Relaxed surfaces of Y4RuRhTc6 (P-3m1)

Miller indices refer to the conventional cell with roughly a = 5.2 Å, c = 9.3 Å. A slab's termination, or an adsorbate's site, needn't be the most stable one. Unless it was free, the lattice is the bulk crystal's, which may come from another functional.

A (0001) slab (4 Rh, 4 Ru, 24 Tc and 16 Y atoms), relaxed in r2SCAN:
48
Lattice="5.1757 0 0 0 8.9645 0 0 0 34.0417" pbc="T T F"
Rh 0 8.946 7.957
Y 2.588 1.441 8.265
Y 0 6.043 8.344
Tc 0 1.621 9.975
Tc 1.316 3.741 9.985
Tc 3.859 3.741 9.985
Tc 2.588 5.942 10.042
Tc 1.373 8.196 10.047
Tc 3.802 8.196 10.047
Y 2.588 1.515 11.718
Y 0 5.969 11.743
Ru 0 8.954 12.32
Ru 2.588 4.497 12.376
Y 0 2.997 12.926
Y 2.588 7.466 12.954
Tc 1.318 0.766 14.657
Tc 3.858 0.766 14.657
Tc 2.588 2.961 14.68
Tc 1.275 5.24 14.691
Tc 3.901 5.24 14.691
Tc 0 7.437 14.675
Y 0 2.981 16.422
Y 2.588 7.478 16.42
Rh 0 0.001 17.007
Rh 2.588 4.481 17.035
Y 2.588 1.501 17.62
Y 0 5.969 17.622
Tc 0 1.521 19.362
Tc 1.27 3.716 19.385
Tc 3.905 3.716 19.385
Tc 2.588 6.01 19.367
Tc 1.313 8.207 19.351
Tc 3.863 8.207 19.351
Y 2.588 1.485 21.116
Y 0 5.981 21.088
Ru 2.588 4.493 21.721
Ru 0 8.949 21.666
Y 0 2.967 22.324
Y 2.588 7.477 22.299
Tc 1.215 5.251 23.994
Tc 3.961 5.251 23.994
Tc 0 7.505 24
Tc 1.271 0.742 24.056
Tc 3.904 0.742 24.056
Tc 2.588 2.861 24.066
Y 2.588 7.403 25.698
Y 0 3.042 25.777
Rh 2.588 4.501 26.085

A (0001) slab (2 Rh, 2 Ru, 12 Tc and 8 Y atoms), relaxed in r2SCAN with the first 12 atoms held:
24
Lattice="5.1757 0 0 -2.5878 4.4823 0 0 0 33.4368" pbc="T T F"
Ru 0 0 12.335
Y 0 2.988 12.938
Tc 1.314 0.759 14.676
Tc 3.862 0.759 14.676
Tc 2.588 2.965 14.676
Y 0 2.988 16.416
Rh 0 0 17.021
Y 2.588 1.494 17.626
Tc 0 1.517 19.366
Tc -1.274 3.724 19.366
Tc 1.274 3.724 19.366
Y 2.588 1.494 21.104
Rh 0 0 7.919
Y 2.588 1.494 8.249
Tc 0 1.552 10.02
Tc -1.244 3.706 10.02
Tc 1.244 3.706 10.02
Y 2.588 1.494 11.726
Ru 0 0 21.672
Y 0 2.988 22.312
Tc 1.293 0.747 24.044
Tc 3.883 0.747 24.044
Tc 2.588 2.989 24.044
Y 0 2.988 25.671

A (10-10) slab (3 Rh, 3 Ru, 18 Tc and 12 Y atoms), relaxed in r2SCAN:
36
Lattice="5.1757 0 0 0 9.3708 0 0 0 27.2989" pbc="T T F"
Y 0 8.931 7.478
Y 0 5.232 7.57
Tc 2.588 7.191 7.9
Tc 1.165 2.358 8.56
Tc 4.01 2.358 8.56
Ru 2.588 0.001 8.911
Rh 2.588 4.726 8.986
Tc 1.194 7.044 9.889
Tc 3.981 7.044 9.889
Y 0 0.59 10.655
Tc 2.588 2.345 10.714
Y 0 4.096 10.672
Y 2.588 5.289 12.124
Tc 0 7.025 12.146
Y 2.588 8.764 12.13
Tc 1.327 2.337 12.903
Tc 3.849 2.337 12.903
Ru 0 0 13.649
Rh 0 4.685 13.649
Tc 1.327 7.034 14.396
Tc 3.849 7.034 14.396
Y 2.588 0.607 15.169
Tc 0 2.346 15.153
Y 2.588 4.082 15.175
Y 0 5.275 16.627
Tc 2.588 7.026 16.585
Y 0 8.781 16.644
Tc 1.194 2.327 17.41
Tc 3.981 2.327 17.41
Rh 2.588 4.645 18.313
Ru 2.588 -0.001 18.388
Tc 1.165 7.013 18.739
Tc 4.01 7.013 18.739
Tc 2.588 2.18 19.399
Y 0 4.139 19.729
Y 0 0.44 19.821

A (10-12) slab (4 Rh, 4 Ru, 24 Tc and 16 Y atoms), relaxed in r2SCAN:
48
Lattice="5.1757 0 0 0 12.9682 0 0 0 28.0083" pbc="T T F"
Y 0 4.405 7.729
Tc 1.378 1.605 8.274
Tc 3.798 1.605 8.274
Y 2.588 11.814 8.338
Tc 0 7.334 8.872
Rh 0 10.152 9.216
Ru 2.588 3.713 9.252
Tc 0 0.08 9.629
Y 2.588 8.744 9.705
Tc 1.345 5.911 10.156
Tc 3.831 5.911 10.156
Y 0 3.119 10.716
Y 2.588 1.174 10.985
Tc 1.304 11.364 11.237
Tc 3.871 11.364 11.237
Y 0 8.535 11.672
Tc 2.588 4.309 11.946
Ru 0 0.579 12.43
Rh 2.588 7.066 12.357
Tc 2.588 9.842 12.815
Y 0 5.6 13.033
Tc 1.31 2.787 13.523
Tc 3.866 2.787 13.523
Y 2.588 12.936 13.929
Y 0 11.051 14.079
Tc 1.278 8.232 14.485
Tc 3.898 8.232 14.485
Y 2.588 5.418 14.975
Tc 0 1.176 15.193
Ru 2.588 10.44 15.578
Rh 0 3.952 15.652
Tc 0 6.71 16.062
Y 2.588 2.484 16.336
Tc 1.284 12.623 16.772
Tc 3.892 12.623 16.772
Y 0 9.845 17.023
Y 2.588 7.899 17.293
Tc 1.243 5.108 17.852
Tc 3.932 5.108 17.852
Y 0 2.275 18.303
Tc 2.588 10.938 18.38
Rh 2.588 0.867 18.793
Ru 0 7.305 18.757
Tc 2.588 3.685 19.136
Tc 1.21 9.413 19.734
Tc 3.966 9.413 19.734
Y 0 12.173 19.67
Y 2.588 6.613 20.279

A (10-11) slab (6 Rh, 6 Ru, 36 Tc and 24 Y atoms), relaxed in r2SCAN:
72
Lattice="10.3513 0 0 2.5878 10.3876 0 0 0 27.4305" pbc="T T F"
Rh 10.349 4.251 7.928
Y 7.705 8.702 8.035
Y 2.549 8.822 8.026
Tc 5.171 1.347 8.288
Tc 10.366 1.582 8.311
Y 2.61 3.26 8.547
Y 7.752 3.255 8.527
Tc 11.646 6.218 9.222
Tc 9.074 6.193 9.252
Tc 3.669 6.179 9.414
Tc 6.706 6.093 9.468
Ru 5.144 8.416 9.69
Ru 10.304 8.482 9.665
Tc 3.796 0.48 9.905
Tc 6.582 0.471 9.914
Tc 1.341 0.559 9.9
Tc 8.983 0.576 9.917
Y 5.184 3.496 10.547
Y 10.359 3.57 10.574
Tc 2.628 5.117 11.3
Y 2.565 8.426 11.255
Y 7.761 8.384 11.275
Tc 7.738 5.072 11.38
Rh 2.592 2.328 11.644
Rh 7.762 2.314 11.664
Tc 5.15 9.952 12.03
Y 5.166 6.639 12.122
Y 10.354 6.635 12.093
Tc 10.365 9.888 12.159
Y 5.178 1.103 12.745
Y 10.349 1.129 12.747
Tc 6.384 4.033 13.41
Tc 1.339 4.112 13.351
Tc 3.92 4.06 13.366
Tc 9.06 4.079 13.388
Ru 2.549 6.526 13.713
Ru 7.803 6.513 13.717
Tc 3.967 9.006 14.02
Tc 11.643 8.96 14.042
Tc 9.012 8.927 14.08
Tc 6.431 8.979 14.064
Y 2.585 1.548 14.686
Y 7.766 1.523 14.683
Tc 10.337 3.151 15.271
Y 5.186 6.4 15.308
Y 10.349 6.404 15.338
Tc 5.201 3.087 15.401
Rh 5.172 0.323 15.787
Rh 10.353 0.337 15.767
Tc 7.723 7.922 16.13
Tc 2.613 7.967 16.05
Y 7.786 4.613 16.175
Y 2.59 4.655 16.156
Y 5.168 9.543 16.883
Y 10.344 9.469 16.856
Tc 6.422 2.093 17.53
Tc 9.132 2.076 17.513
Tc 1.181 2.18 17.516
Tc 3.968 2.171 17.525
Ru 5.208 4.623 17.74
Ru 10.399 4.557 17.766
Tc 3.645 6.945 17.962
Tc 6.682 6.86 18.016
Tc 9.056 6.821 18.208
Tc 11.628 6.846 18.179
Y 2.599 9.784 18.903
Y 7.741 9.779 18.884
Tc 7.749 1.069 19.12
Tc 2.592 1.305 19.142
Y 7.802 4.217 19.404
Y 2.646 4.337 19.396
Rh 10.354 8.788 19.502
